Relaxed structures from a DFT study of interstitial H near the interface of amorphous Al2O3 on β-Ga2O3(-201)

They can include metastable forms and reference structures, such as a clean host or a free molecule. Learned potentials proposed many of the starting structures, and made any amorphous part.

A periodic cell (Al48Ga60HO162, net moment 1 μB), relaxed in r2SCAN:
271
Lattice="10.5862 0 0 0.3246 10.5813 0 0 0 25.3893" pbc="T T T"
Al 0.478 9.94 0.04
Ga 5.998 8.693 0.15
Ga 3.691 6.694 0.227
Ga 7.86 0.149 0.433
Ga 9.9 2.248 0.351
Ga 1.696 4.247 0.453
O 3.434 4.84 0.71
O 5.467 6.953 0.765
O 7.637 9.077 1.022
O 1.002 2.67 1.062
O 0.416 5.524 1.064
O 4.778 9.958 1.087
O 9.614 0.477 1.175
O 3.9 1.914 1.225
O 6.203 4.03 1.152
O 8.401 6.135 1.152
O 6.679 1.44 1.254
O 8.769 3.389 1.336
O 2.612 7.711 1.273
O 10.504 8.504 1.3
O 1.866 10.437 1.305
Ga 6.465 5.891 2.025
Ga 4.357 3.768 2.082
Ga 2.091 1.606 2.229
Ga 8.707 8.028 2.199
Ga 3.221 9.283 2.183
Ga 1.047 7.198 2.255
Ga 5.077 0.798 2.434
Ga 7.276 2.899 2.507
Ga 9.379 4.955 2.473
Ga 10.859 10.119 2.642
O 2.762 3.238 3.114
O 4.934 5.322 3.099
O 7.129 7.365 3.143
O 3.329 0.392 3.294
O 5.512 2.528 3.332
O 9.903 6.723 3.253
O 7.673 4.636 3.351
O 2.09 6.03 3.402
O 4.303 8.188 3.404
O 1.506 8.838 3.406
O 9.272 9.455 3.448
O 0.646 1.087 3.479
O 10.529 3.921 3.53
O 6.475 10.251 3.493
O 8.351 1.761 3.582
Ga 3.793 6.501 3.971
Ga 5.999 8.534 4.029
Ga 1.662 4.366 4.069
Ga 7.806 0.103 4.167
Ga 10.027 2.267 4.165
Ga 9.759 6.887 5.137
Ga 3.201 0.525 5.164
Ga 5.385 2.65 5.205
Ga 7.568 4.772 5.214
Ga 1.389 8.958 5.257
O 4.908 0.955 5.712
O 7.089 3.078 5.742
O 9.279 5.203 5.717
O 0.862 7.276 5.732
O 3.08 9.431 5.747
O 4.225 3.849 5.931
O 1.494 4.49 5.93
O 6.411 5.969 5.936
O 3.671 6.611 5.87
O 8.611 8.063 5.945
O 5.868 8.715 5.905
O 7.694 0.265 6.002
O 2.064 1.722 5.959
O 9.878 2.394 6.003
O 10.797 10.174 5.976
Ga 4.858 5.385 6.944
Ga 0.511 1.137 6.991
Ga 8.111 2.03 7.023
Ga 2.684 3.256 6.974
Ga 10.295 4.146 6.994
Ga 1.905 6.236 6.962
Ga 7.059 7.492 6.962
Ga 4.105 8.355 6.951
Ga 9.24 9.591 6.991
Ga 6.261 10.484 6.983
O 9.324 0.777 8.009
O 6.553 1.446 8.014
O 0.925 2.902 7.998
O 8.738 3.574 8.021
O 3.111 5.021 7.987
O 0.356 5.661 8.011
O 5.286 7.123 7.978
O 2.534 7.78 7.964
O 7.467 9.23 7.995
O 4.722 9.892 7.99
O 1.546 0.067 8.223
O 3.726 2.194 8.209
O 5.896 4.323 8.211
O 8.089 6.426 8.218
O 10.274 8.525 8.225
Ga 3.245 0.509 8.766
Ga 5.407 2.649 8.793
Ga 7.58 4.763 8.808
Ga 9.783 6.849 8.798
Ga 1.388 8.961 8.778
Ga 5.174 7.25 9.843
Ga 9.199 0.907 9.863
Ga 0.791 3.043 9.854
Ga 2.981 5.15 9.853
Ga 7.351 9.359 9.854
O 0.306 1.36 10.426
O 2.49 3.47 10.419
O 4.67 5.587 10.446
O 6.861 7.684 10.44
O 9.038 9.808 10.433
O 3.122 0.641 10.632
O 8.042 2.108 10.642
O 10.215 4.236 10.637
O 4.006 8.438 10.619
O 1.254 9.092 10.642
O 6.19 10.568 10.618
O 5.295 2.772 10.661
O 7.47 4.892 10.681
O 1.826 6.335 10.665
O 9.663 6.987 10.67
Ga 1.354 0.277 11.63
Ga 6.482 1.524 11.64
Ga 4.641 9.981 11.617
Ga 3.532 2.407 11.663
Ga 8.668 3.653 11.655
Ga 5.698 4.526 11.707
Ga 0.258 5.761 11.681
Ga 7.89 6.625 11.715
Ga 2.456 7.87 11.653
Ga 10.085 8.732 11.668
O 10.709 10.28 12.649
O 4.734 1.168 12.719
O 1.99 1.8 12.659
O 6.928 3.29 12.739
O 4.131 3.949 12.681
O 6.325 6.059 12.724
O 8.531 8.166 12.683
O 2.877 9.609 12.669
O 9.112 5.403 12.787
O 0.683 7.528 12.784
O 5.67 8.917 12.847
O 7.51 0.453 12.857
O 9.704 2.588 12.857
O 1.289 4.681 12.864
O 3.454 6.85 12.954
Ga 9.216 0.901 13.345
Ga 0.822 2.998 13.39
Ga 2.964 5.15 13.444
Ga 7.362 9.349 13.402
Ga 5.155 7.269 13.457
Al 2.788 9.729 14.43
Al 4.665 1.204 14.512
Al 6.876 3.37 14.523
Al 9.13 5.475 14.603
Al 0.556 7.632 14.586
O 6.29 1.756 15.023
O 4.443 10.152 14.963
O 8.522 3.855 15.115
O 10.765 5.966 15.123
O 1.29 0.232 15.16
O 9.077 0.989 15.194
O 0.736 2.912 15.228
O 5.658 4.52 15.203
O 2.161 8.229 15.151
O 2.873 5.046 15.26
O 8.009 6.663 15.328
O 5.326 7.368 15.315
O 7.255 9.485 15.254
O 3.52 2.299 15.354
O 9.985 8.746 15.392
Al 6.42 6.059 15.904
Al 1.856 1.708 16.005
Al 7.307 0.644 16.099
Al 4.055 3.892 16.067
Al 9.643 2.708 16.214
Al 5.559 9.043 16.16
Al 10.492 10.342 16.168
Al 1.347 5.148 16.429
Al 8.457 8.293 16.413
Al 2.343 8.297 16.944
O 5.654 0.117 17.089
O 0.103 1.359 17.131
O 7.969 2.19 17.145
O 10.46 4.165 17.184
O 8.731 10.178 17.222
O 1.509 6.774 17.341
O 6.748 8.075 17.339
O 3.947 9.034 17.271
O 2.629 4.163 17.423
O 6.905 5.243 17.395
O 2.601 1.026 17.549
O 1.033 9.428 17.462
O 5.084 3.498 17.64
O 9.304 7.191 17.699
Al 4.086 0.131 17.91
Al 6.955 3.408 18.074
Al 1.074 0.406 18.278
Al 8.189 5.955 18.345
Al 3.808 4.114 18.685
Al 0.321 7.441 18.661
Al 7.789 0.606 18.778
Al 10.2 4.115 18.912
O 8.443 4.272 18.992
Al 6.634 8.302 19.101
O 6.59 1.98 19.229
O 10.715 5.752 19.538
O 4.255 5.584 19.574
O 2.095 7.894 19.629
O 4.347 0.434 19.673
O 7.473 6.818 19.721
O 4.927 8.326 19.726
O 7.535 9.678 19.687
O 9.138 0.715 19.869
O 0.451 2.888 19.86
O 10.29 8.592 19.912
O 1.168 0.173 19.953
O 3.486 2.949 19.981
Al 3.6 7.167 20.082
Al 5.154 2.039 20.291
Al 1.934 3.058 20.791
Al 9.049 9.643 20.843
Al 4.407 9.698 20.797
Al 10.522 1.281 20.89
Al 1.219 9.102 20.85
O 5.657 3.747 21.105
Al 5.168 5.413 21.193
Al 0.362 5.839 21.274
Al 8.051 6.537 21.382
O 1.744 4.679 21.621
O 9.28 5.257 21.82
O 4.097 6.755 21.776
O 2.92 9.4 21.767
O 1.597 1.83 21.945
O 8.656 8.074 21.927
O 10.6 10.254 21.905
O 5.406 1.464 21.985
O 0.909 7.34 21.99
O 6.463 6.266 22.064
O 5.55 9.296 22.075
O 9.517 2.222 22.227
O 8.149 10.578 22.302
Al 6.171 0.044 22.746
Al 5.704 3.082 22.797
Al 8.942 3.752 22.896
Al 5.501 7.642 22.851
Al 9.27 0.655 23.218
O 4.359 4.458 23.228
Al 2.579 4.804 23.181
O 7.246 3.706 23.495
Al 3.106 9.415 23.562
Al 1.747 1.718 23.674
Al 0.954 7.4 23.729
Al 8.629 8.303 23.686
O 6.921 7.964 23.994
O 3.081 0.54 24.087
O 2.041 3.418 24.125
H 4.469 4.328 24.198
O 2.145 6.159 24.202
O 9.853 7.05 24.23
O 4.253 8.134 24.155
O 0.253 1.025 24.347
O 1.526 8.97 24.25
O 5.342 2.409 24.435
O 9.8 4.172 24.388
O 9.426 9.734 24.394
O 6.207 10.484 24.491
O 8.289 1.657 24.659
Al 4.517 0.953 25.163
Al 6.906 2.873 25.207
Al 9.601 5.665 25.297

A periodic cell (Al48Ga60HO162, charge -1), relaxed in r2SCAN:
271
Lattice="10.5862 0 0 0.3246 10.5813 0 0 0 25.3893" pbc="T T T"
Ga 3.798 6.579 0.216
Ga 6.001 8.687 0.173
Ga 9.833 2.264 0.302
Ga 7.781 0.246 0.357
Ga 1.71 4.209 0.442
O 3.367 4.823 0.937
O 5.468 7.043 0.989
O 7.649 9.121 1.009
O 0.971 2.653 1.068
O 0.434 5.504 1.072
O 4.788 9.936 1.114
O 9.603 0.454 1.155
O 6.134 4.158 1.239
O 8.415 6.152 1.166
O 3.883 1.926 1.251
O 2.666 7.63 1.277
O 10.513 8.471 1.306
O 1.871 10.405 1.31
O 6.609 1.327 1.38
O 8.865 3.389 1.473
Ga 3.239 9.242 2.128
Ga 2.066 1.574 2.206
Ga 6.433 5.936 2.2
Ga 1.065 7.164 2.212
Ga 8.712 8.045 2.155
Ga 7.259 2.857 2.313
Ga 4.28 3.763 2.252
Ga 5.074 0.763 2.422
Ga 9.361 4.951 2.497
Ga 10.845 10.104 2.599
O 2.72 3.171 3.233
O 7.167 7.399 3.23
O 3.316 0.38 3.296
O 5.481 2.561 3.336
O 4.908 5.323 3.264
O 9.901 6.713 3.261
O 7.628 4.662 3.351
O 1.495 8.819 3.397
O 0.617 1.068 3.483
O 2.05 6.03 3.464
O 4.274 8.207 3.474
O 9.269 9.45 3.457
O 8.285 1.795 3.603
O 10.499 3.944 3.61
O 6.429 10.255 3.584
Ga 3.739 6.531 4.005
Ga 7.794 0.114 4.128
Ga 9.983 2.259 4.116
Ga 1.63 4.358 4.095
Ga 5.981 8.541 4.054
Ga 3.192 0.522 5.143
Ga 9.751 6.888 5.12
Ga 5.383 2.652 5.189
Ga 7.553 4.766 5.198
Ga 1.382 8.954 5.229
O 4.883 0.973 5.741
O 9.251 5.218 5.743
O 7.067 3.092 5.778
O 0.841 7.288 5.763
O 3.056 9.443 5.777
O 3.648 6.617 5.909
O 5.853 8.706 5.936
O 7.69 0.258 5.991
O 2.067 1.713 5.976
O 9.871 2.386 5.987
O 4.226 3.839 5.963
O 1.489 4.492 5.96
O 6.408 5.96 5.964
O 8.607 8.051 5.964
O 10.798 10.16 5.987
Ga 0.504 1.134 6.972
Ga 8.112 2.02 7
Ga 2.682 3.249 6.98
Ga 10.287 4.141 6.979
Ga 4.852 5.38 6.955
Ga 1.894 6.239 6.974
Ga 7.054 7.485 6.97
Ga 4.091 8.357 6.963
Ga 9.232 9.588 6.975
Ga 6.256 10.482 6.97
O 9.32 0.775 8.004
O 6.555 1.436 8.015
O 0.917 2.898 7.997
O 8.739 3.562 8.021
O 3.105 5.021 8.002
O 0.347 5.655 8.02
O 5.276 7.12 7.994
O 2.525 7.78 7.989
O 7.462 9.229 7.997
O 4.72 9.891 8
O 1.534 0.074 8.23
O 3.72 2.195 8.228
O 5.89 4.321 8.231
O 8.08 6.423 8.233
O 10.261 8.53 8.231
Ga 3.237 0.506 8.762
Ga 5.41 2.638 8.788
Ga 7.583 4.752 8.801
Ga 9.777 6.85 8.79
Ga 1.374 8.969 8.772
Ga 0.79 3.039 9.85
Ga 9.198 0.907 9.854
Ga 2.985 5.145 9.863
Ga 5.176 7.246 9.852
Ga 7.351 9.361 9.852
O 0.305 1.356 10.417
O 2.488 3.465 10.417
O 6.865 7.684 10.434
O 9.039 9.808 10.425
O 4.673 5.582 10.451
O 3.122 0.632 10.628
O 8.04 2.107 10.631
O 10.218 4.234 10.63
O 4.01 8.434 10.623
O 1.257 9.087 10.636
O 6.189 10.567 10.612
O 5.298 2.765 10.657
O 7.476 4.886 10.674
O 1.831 6.333 10.667
O 9.671 6.988 10.661
Ga 1.356 0.273 11.626
Ga 6.485 1.52 11.643
Ga 4.645 9.977 11.624
Ga 3.535 2.401 11.66
Ga 8.671 3.649 11.654
Ga 5.705 4.519 11.709
Ga 0.262 5.759 11.679
Ga 7.896 6.625 11.707
Ga 2.458 7.868 11.66
Ga 10.088 8.73 11.662
O 1.99 1.799 12.643
O 10.712 10.277 12.633
O 4.734 1.16 12.712
O 6.935 3.288 12.736
O 4.133 3.946 12.67
O 6.332 6.058 12.708
O 8.535 8.166 12.669
O 2.877 9.601 12.667
O 7.521 0.44 12.835
O 9.716 2.575 12.832
O 9.125 5.412 12.767
O 0.69 7.53 12.784
O 5.686 8.904 12.834
O 1.3 4.674 12.852
O 3.465 6.842 12.95
Ga 9.221 0.893 13.344
Ga 0.826 2.994 13.388
Ga 7.371 9.344 13.414
Ga 2.971 5.144 13.45
Ga 5.166 7.262 13.464
Al 2.793 9.719 14.436
Al 4.671 1.193 14.515
Al 6.897 3.367 14.536
Al 9.146 5.49 14.587
Al 0.568 7.632 14.597
O 4.45 10.134 14.935
O 6.298 1.745 14.989
O 1.298 0.238 15.137
O 8.559 3.87 15.057
O 0.196 5.964 15.11
O 9.094 0.965 15.179
O 0.746 2.912 15.217
O 5.677 4.519 15.206
O 2.168 8.223 15.162
O 3.529 2.295 15.347
O 2.89 5.04 15.259
O 8.021 6.669 15.312
O 5.343 7.358 15.31
O 7.272 9.476 15.254
O 9.993 8.743 15.396
Al 6.445 6.058 15.925
Al 1.859 1.705 16.01
Al 7.309 0.669 16.115
Al 4.073 3.881 16.086
Al 9.648 2.73 16.205
Al 5.571 9.036 16.161
Al 10.513 10.346 16.164
Al 1.367 5.141 16.441
Al 8.468 8.277 16.426
O 5.635 0.11 17.04
O 7.979 2.267 17.019
Al 2.34 8.293 16.972
O 0.116 1.368 17.117
O 10.488 4.167 17.185
O 8.725 10.191 17.232
O 1.508 6.762 17.346
O 6.755 8.061 17.337
O 3.955 9.018 17.253
O 2.66 4.148 17.413
O 6.949 5.228 17.391
O 1.045 9.453 17.446
O 2.61 1.014 17.538
O 5.109 3.485 17.65
O 9.32 7.172 17.7
Al 4.088 0.105 17.904
Al 6.991 3.373 18.084
Al 1.077 0.421 18.294
Al 8.236 5.906 18.364
Al 3.823 4.084 18.706
Al 0.335 7.388 18.704
Al 7.823 0.471 18.828
Al 10.234 4.069 18.923
O 8.479 4.21 18.975
O 6.647 1.841 19.114
Al 6.639 8.226 19.119
O 4.38 0.386 19.649
O 4.178 5.543 19.624
O 10.689 5.721 19.564
O 2.114 7.882 19.62
O 7.499 6.762 19.718
O 4.938 8.297 19.724
O 7.567 9.582 19.711
O 0.5 2.833 19.834
O 9.181 0.653 19.872
O 10.316 8.553 19.928
O 1.202 0.141 19.956
O 3.497 2.884 19.954
Al 3.609 7.146 20.129
Al 5.223 1.999 20.198
Al 1.967 3.044 20.815
O 5.859 3.668 20.845
Al 4.441 9.672 20.814
Al 10.551 1.25 20.91
Al 1.252 9.08 20.865
Al 9.083 9.563 20.889
Al 5.047 5.255 21.272
Al 0.307 5.791 21.325
Al 7.996 6.45 21.401
O 1.643 4.63 21.652
O 4.088 6.801 21.808
O 2.948 9.394 21.788
O 5.441 1.403 21.911
O 9.232 5.191 21.851
O 8.658 7.981 21.936
O 10.636 10.21 21.904
O 1.608 1.802 21.951
O 6.402 6.206 22.045
O 0.923 7.292 22.007
O 5.576 9.268 22.1
O 9.51 2.193 22.212
O 8.187 10.507 22.294
O 4.211 4.245 22.522
Al 5.603 3.045 22.603
Al 6.212 0.019 22.74
Al 8.848 3.672 22.942
Al 5.495 7.583 22.861
Al 2.663 4.731 23.129
Al 9.308 0.609 23.235
O 7.088 3.83 23.404
Al 3.158 9.402 23.595
Al 1.797 1.695 23.678
Al 1.032 7.336 23.747
Al 8.666 8.238 23.694
O 6.938 7.942 24.022
O 3.142 0.535 24.098
O 2.091 3.396 24.149
O 2.246 6.084 24.208
O 9.912 6.984 24.236
O 4.321 8.143 24.217
O 0.336 0.957 24.33
O 5.128 2.615 24.345
O 1.587 8.913 24.278
O 9.722 4.118 24.429
O 9.494 9.648 24.36
O 5.926 0.015 24.493
H 5.168 5.455 24.514
O 8.418 1.584 24.564
Al 5.999 4.059 24.874
Al 4.568 1.091 25.137
Al 9.612 5.634 25.321
Al 0.476 9.934 25.384

A periodic cell (Al48Ga60HO162, net moment 1 μB), relaxed in r2SCAN:
271
Lattice="10.5862 0 0 0.3246 10.5813 0 0 0 25.3893" pbc="T T T"
Al 0.459 9.922 0.033
Ga 6.025 8.704 0.179
Ga 1.612 4.279 0.345
Ga 7.855 0.161 0.433
Ga 9.884 2.254 0.367
Ga 3.826 6.407 0.538
O 5.555 7.002 0.932
O 3.293 4.701 0.979
O 0.994 2.683 1.069
O 0.348 5.512 1.123
O 7.651 9.086 1.05
O 4.774 9.915 1.1
O 9.612 0.465 1.182
O 6.219 4.003 1.18
O 8.387 6.139 1.201
O 6.655 1.413 1.278
O 3.891 1.866 1.258
O 2.656 7.618 1.349
O 10.51 8.482 1.316
O 1.862 10.401 1.307
O 8.834 3.377 1.442
Ga 6.539 5.86 2.107
Ga 2.079 1.59 2.217
Ga 4.341 3.678 2.18
Ga 8.716 8.016 2.215
Ga 3.229 9.239 2.183
Ga 1.055 7.163 2.278
Ga 5.08 0.749 2.418
Ga 7.286 2.881 2.485
Ga 9.43 4.932 2.487
Ga 10.865 10.093 2.634
O 4.941 5.299 3.132
O 7.183 7.356 3.239
O 3.328 0.34 3.296
O 2.786 3.114 3.266
O 9.921 6.712 3.284
O 5.52 2.501 3.352
O 7.684 4.633 3.374
O 1.503 8.817 3.426
O 0.641 1.062 3.482
O 2.089 5.996 3.469
O 4.309 8.165 3.457
O 9.283 9.443 3.467
O 6.471 10.233 3.518
O 8.336 1.751 3.609
O 10.542 3.908 3.596
Ga 3.796 6.478 3.999
Ga 6.007 8.517 4.048
Ga 1.684 4.317 4.095
Ga 7.808 0.087 4.167
Ga 10.023 2.243 4.159
Ga 3.196 0.518 5.149
Ga 5.386 2.638 5.215
Ga 7.572 4.767 5.227
Ga 9.764 6.882 5.151
Ga 1.391 8.95 5.267
O 4.899 0.948 5.724
O 9.277 5.204 5.742
O 7.086 3.077 5.758
O 0.86 7.275 5.763
O 3.076 9.432 5.769
O 3.676 6.601 5.895
O 5.872 8.709 5.924
O 7.694 0.255 6.005
O 2.07 1.707 5.976
O 9.881 2.381 6.006
O 4.235 3.842 5.951
O 1.503 4.479 5.958
O 6.415 5.961 5.955
O 8.618 8.056 5.965
O 10.8 10.165 5.99
Ga 0.513 1.13 6.997
Ga 8.118 2.022 7.019
Ga 2.689 3.246 6.985
Ga 10.304 4.138 6.995
Ga 4.863 5.38 6.963
Ga 1.911 6.227 6.973
Ga 7.063 7.488 6.975
Ga 4.108 8.352 6.959
Ga 9.242 9.588 7
Ga 6.262 10.478 6.983
O 9.325 0.774 8.012
O 6.555 1.442 8.009
O 0.927 2.894 8.004
O 8.743 3.567 8.02
O 3.119 5.019 7.999
O 0.361 5.654 8.02
O 5.29 7.122 7.988
O 2.54 7.775 7.975
O 7.47 9.23 8.001
O 4.727 9.888 7.998
O 1.55 0.062 8.227
O 3.734 2.189 8.213
O 5.906 4.317 8.218
O 8.095 6.421 8.222
O 10.281 8.522 8.228
Ga 3.248 0.505 8.766
Ga 5.415 2.643 8.795
Ga 7.59 4.758 8.809
Ga 9.789 6.846 8.797
Ga 1.392 8.958 8.78
Ga 9.2 0.919 9.866
Ga 0.792 3.052 9.859
Ga 2.985 5.16 9.864
Ga 5.176 7.262 9.851
Ga 7.352 9.372 9.86
O 0.31 1.366 10.414
O 2.494 3.476 10.408
O 4.676 5.595 10.439
O 6.867 7.693 10.428
O 9.043 9.817 10.421
O 5.863 0.003 10.604
O 3.124 0.648 10.625
O 8.039 2.125 10.625
O 10.216 4.25 10.624
O 4.007 8.451 10.612
O 1.258 9.1 10.636
O 5.298 2.782 10.655
O 7.475 4.902 10.673
O 1.828 6.351 10.655
O 9.67 6.998 10.661
Ga 1.357 0.289 11.627
Ga 6.484 1.539 11.641
Ga 4.643 9.995 11.619
Ga 3.535 2.42 11.66
Ga 8.669 3.668 11.653
Ga 5.702 4.539 11.707
Ga 0.262 5.776 11.679
Ga 7.895 6.64 11.709
Ga 2.457 7.883 11.657
Ga 10.089 8.745 11.663
O 1.99 1.818 12.64
O 10.71 10.295 12.631
O 4.736 1.183 12.706
O 6.933 3.308 12.73
O 4.131 3.965 12.666
O 6.327 6.077 12.705
O 8.532 8.183 12.665
O 2.879 9.621 12.661
O 7.521 0.46 12.829
O 9.715 2.594 12.828
O 1.301 4.692 12.844
O 9.121 5.424 12.767
O 0.688 7.545 12.777
O 5.683 8.924 12.825
O 3.463 6.857 12.939
Ga 9.22 0.913 13.339
Ga 0.824 3.015 13.382
Ga 2.969 5.163 13.449
Ga 7.368 9.364 13.403
Ga 5.16 7.284 13.455
Al 2.791 9.751 14.429
Al 4.668 1.228 14.507
Al 6.884 3.397 14.525
Al 9.137 5.509 14.588
Al 0.562 7.657 14.589
O 4.45 10.171 14.93
O 6.295 1.777 14.988
O 1.294 0.269 15.131
O 8.541 3.889 15.069
O 0.187 5.989 15.104
O 2.164 8.253 15.147
O 9.08 1.002 15.175
O 0.738 2.943 15.211
O 5.663 4.547 15.196
O 7.264 9.507 15.242
O 3.526 2.329 15.341
O 2.88 5.069 15.258
O 8.009 6.694 15.299
O 5.328 7.39 15.301
O 9.985 8.773 15.38
Al 6.43 6.088 15.906
Al 1.855 1.739 15.991
Al 7.307 0.69 16.098
Al 4.061 3.916 16.086
Al 5.56 9.071 16.148
Al 9.637 2.75 16.202
Al 10.494 10.372 16.159
Al 1.353 5.171 16.431
Al 8.457 8.311 16.405
O 5.647 0.148 17.043
Al 2.338 8.327 16.951
O 0.1 1.395 17.107
O 7.968 2.268 17.061
O 10.468 4.195 17.173
O 3.945 9.072 17.241
O 8.723 10.217 17.22
O 1.5 6.799 17.329
O 6.747 8.095 17.317
O 2.638 4.185 17.419
O 6.926 5.263 17.379
O 1.036 9.477 17.434
O 2.601 1.061 17.528
O 5.087 3.535 17.651
O 9.308 7.203 17.676
Al 4.092 0.169 17.888
Al 6.967 3.421 18.078
Al 1.074 0.45 18.261
Al 8.21 5.955 18.341
Al 3.801 4.13 18.711
Al 0.314 7.432 18.668
Al 7.784 0.562 18.797
Al 10.208 4.116 18.905
O 8.455 4.269 18.975
Al 6.628 8.286 19.088
O 6.615 1.937 19.159
O 10.688 5.761 19.541
O 4.368 0.47 19.633
O 2.088 7.916 19.604
O 4.159 5.575 19.655
O 7.492 6.826 19.698
O 4.916 8.348 19.674
O 7.533 9.654 19.682
O 0.451 2.876 19.835
O 1.135 0.188 19.927
O 9.117 0.709 19.889
O 10.274 8.599 19.897
O 3.485 2.944 19.981
Al 3.598 7.193 20.093
Al 5.209 2.09 20.269
Al 4.425 9.734 20.745
Al 1.933 3.061 20.789
Al 1.204 9.117 20.808
Al 10.509 1.29 20.886
Al 9.035 9.626 20.85
O 5.806 3.74 20.967
Al 5.017 5.315 21.332
Al 0.338 5.825 21.289
Al 8.006 6.503 21.366
O 1.67 4.654 21.616
O 2.904 9.476 21.693
O 9.249 5.249 21.834
O 4.099 6.903 21.785
O 1.553 1.82 21.929
O 8.612 8.057 21.917
O 10.592 10.249 21.907
O 5.375 1.501 21.972
O 6.419 6.256 22.037
O 0.885 7.349 21.978
O 5.602 9.353 21.991
O 9.493 2.227 22.244
O 8.139 10.573 22.321
Al 6.153 0.104 22.736
O 4.258 4.43 22.745
Al 5.541 7.697 22.722
Al 5.585 3.161 22.764
Al 8.886 3.752 22.907
Al 9.261 0.657 23.213
Al 2.602 4.749 23.152
O 7.181 3.715 23.492
Al 2.98 9.529 23.458
Al 1.706 1.736 23.656
Al 0.889 7.343 23.72
Al 8.584 8.32 23.668
O 6.871 7.984 23.993
O 4.274 8.384 23.993
O 3.026 0.569 24.082
O 2.09 3.369 24.131
O 1.822 5.931 24.199
O 9.776 7.064 24.245
O 1.504 8.924 24.24
O 0.232 1.013 24.349
H 3.834 7.532 24.329
O 5.257 2.434 24.412
O 9.737 4.158 24.43
O 9.399 9.739 24.403
O 6.181 10.51 24.489
O 8.261 1.689 24.695
Al 4.475 0.979 25.132
Al 6.809 2.892 25.15
Al 9.56 5.677 25.312
